Relaxed surfaces of Sc3AsSe2 (Immm)

Miller indices refer to the conventional cell with roughly a = 3.9 Å, b = 5.5 Å, c = 11.7 Å. A slab's termination, or an adsorbate's site, needn't be the most stable one. Unless it was free, the lattice is the bulk crystal's, which may come from another functional.

A (010) slab with H added as an adsorbate (As6HSc18Se12), relaxed in RPBE with the first 24 atoms held:
37
Lattice="7.8287 0 0 0 11.8192 0 0 0 20.413" pbc="T T F"
Se 1.957 1.968 6.017
Se 5.872 1.968 6.017
Se 1.957 9.851 6.017
Se 5.872 9.851 6.017
As 1.957 5.91 6.055
As 5.872 5.91 6.055
Sc 0 0 6.398
Sc 3.914 0 6.398
Sc 0 4.053 6.359
Sc 3.914 4.053 6.359
Sc 0 7.766 6.359
Sc 3.914 7.766 6.359
As 0 0 8.956
As 3.914 0 8.956
Sc 1.957 1.877 8.956
Sc 5.872 1.877 8.956
Se 0 3.915 8.956
Se 3.914 3.915 8.956
Sc 1.957 5.91 8.956
Sc 5.872 5.91 8.956
Se 0 7.904 8.956
Se 3.914 7.904 8.956
Sc 1.957 9.942 8.956
Sc 5.872 9.942 8.956
Sc 3.914 0 11.521
Sc 0 4.039 11.559
Sc 3.914 4.057 11.552
Sc 0 7.78 11.559
Sc 3.914 7.762 11.552
Sc 0 0 11.738
Se 1.985 2 11.834
Se 5.843 2 11.834
As 1.95 5.91 11.844
As 5.879 5.91 11.844
Se 1.985 9.819 11.834
Se 5.843 9.819 11.834
H 0 0 13.578

A (010) slab with H added as an adsorbate (As6HSc18Se12), relaxed in RPBE with the first 24 atoms held:
37
Lattice="7.8287 0 0 0 11.8192 0 0 0 20.413" pbc="T T F"
Se 1.957 1.968 6.017
Se 5.872 1.968 6.017
Se 1.957 9.851 6.017
Se 5.872 9.851 6.017
As 1.957 5.91 6.055
As 5.872 5.91 6.055
Sc 0 0 6.398
Sc 3.914 0 6.398
Sc 0 4.053 6.359
Sc 3.914 4.053 6.359
Sc 0 7.766 6.359
Sc 3.914 7.766 6.359
As 0 0 8.956
As 3.914 0 8.956
Sc 1.957 1.877 8.956
Sc 5.872 1.877 8.956
Se 0 3.915 8.956
Se 3.914 3.915 8.956
Sc 1.957 5.91 8.956
Sc 5.872 5.91 8.956
Se 0 7.904 8.956
Se 3.914 7.904 8.956
Sc 1.957 9.942 8.956
Sc 5.872 9.942 8.956
Sc 3.95 4.072 11.544
Sc 7.793 4.072 11.544
Sc 3.95 7.745 11.544
Sc 7.793 7.745 11.544
Sc 0.319 -0.001 11.638
Sc 3.596 -0.001 11.638
Se 1.957 2.24 11.711
Se 1.957 9.577 11.71
As 1.957 5.908 11.824
Se 5.872 1.916 11.86
As 5.872 5.908 11.894
Se 5.872 9.901 11.859
H 1.957 11.818 12.871

A (010) slab with OH added as an adsorbate (As6HOSc18Se12), relaxed in RPBE with the first 24 atoms held:
38
Lattice="7.8287 0 0 0 11.8192 0 0 0 20.413" pbc="T T F"
Se 1.957 1.968 6.017
Se 5.872 1.968 6.017
Se 1.957 9.851 6.017
Se 5.872 9.851 6.017
As 1.957 5.91 6.055
As 5.872 5.91 6.055
Sc 0 0 6.398
Sc 3.914 0 6.398
Sc 0 4.053 6.359
Sc 3.914 4.053 6.359
Sc 0 7.766 6.359
Sc 3.914 7.766 6.359
As 0 0 8.956
As 3.914 0 8.956
Sc 1.957 1.877 8.956
Sc 5.872 1.877 8.956
Se 0 3.915 8.956
Se 3.914 3.915 8.956
Sc 1.957 5.91 8.956
Sc 5.872 5.91 8.956
Se 0 7.904 8.956
Se 3.914 7.904 8.956
Sc 1.957 9.942 8.956
Sc 5.872 9.942 8.956
Sc 3.915 0.022 11.513
Sc 0 11.799 11.516
Sc 0.001 4.033 11.551
Sc 3.915 4.006 11.554
Sc 3.916 7.746 11.552
As 1.975 5.873 11.82
As 5.855 5.873 11.819
Se 1.981 9.864 11.827
Se 5.848 9.864 11.827
Se 1.949 1.961 11.894
Se 5.881 1.961 11.894
Sc 0 7.768 12.213
O 7.827 7.892 14.088
H 0.041 7.359 14.891

A (103) slab with H added as an adsorbate (As3HSc9Se6), relaxed in RPBE with the first 12 atoms held:
19
Lattice="5.513 0 0 -2.7565 8.3305 0 0 0 20.6302" pbc="T T F"
Se 2.756 0.011 6.132
As 0 2.828 6.114
Se 2.756 5.622 6.166
Sc 0 0.147 6.489
Sc 2.756 2.811 6.463
Sc 0 5.499 6.481
Sc 0 2.76 9.013
As 0 0.054 9.065
Sc 2.756 0.054 9.065
Se 2.756 2.86 9.061
Se 0 5.578 9.069
Sc 2.756 5.678 9.117
Sc 0.001 0.005 11.649
Sc -0.002 5.617 11.675
Se 2.757 0.054 11.928
Se -0.001 2.826 11.881
Sc 2.755 2.925 11.976
As 2.756 5.651 11.97
H 2.755 2.758 13.787

A (103) slab with H added as an adsorbate (As3HSc9Se6), relaxed in RPBE with the first 12 atoms held:
19
Lattice="5.513 0 0 -2.7565 8.3305 0 0 0 20.6302" pbc="T T F"
Se 2.756 0.011 6.132
As 0 2.828 6.114
Se 2.756 5.622 6.166
Sc 0 0.147 6.489
Sc 2.756 2.811 6.463
Sc 0 5.499 6.481
Sc 0 2.76 9.013
As 0 0.054 9.065
Sc 2.756 0.054 9.065
Se 2.756 2.86 9.061
Se 0 5.578 9.069
Sc 2.756 5.678 9.117
Sc 2.748 8.325 11.628
Se 0.248 2.703 11.781
Sc 3.026 3.118 11.807
Sc -0.273 5.471 11.799
As 2.48 5.736 11.866
Se 2.751 0.107 11.962
H -1.385 4.277 13.035

A (103) slab with OH added as an adsorbate (As3HOSc9Se6), relaxed in RPBE with the first 12 atoms held:
20
Lattice="5.513 0 0 -2.7565 8.3305 0 0 0 20.6302" pbc="T T F"
Se 2.756 0.011 6.132
As 0 2.828 6.114
Se 2.756 5.622 6.166
Sc 0 0.147 6.489
Sc 2.756 2.811 6.463
Sc 0 5.499 6.481
Sc 0 2.76 9.013
As 0 0.054 9.065
Sc 2.756 0.054 9.065
Se 2.756 2.86 9.061
Se 0 5.578 9.069
Sc 2.756 5.678 9.117
Sc 0.002 0.005 11.637
Sc 0 5.619 11.663
Se 2.757 0.075 11.923
Se 0 2.826 11.863
As 2.756 5.646 11.98
Sc 2.756 2.948 12.383
O 2.756 2.83 14.249
H 2.769 3.347 15.064
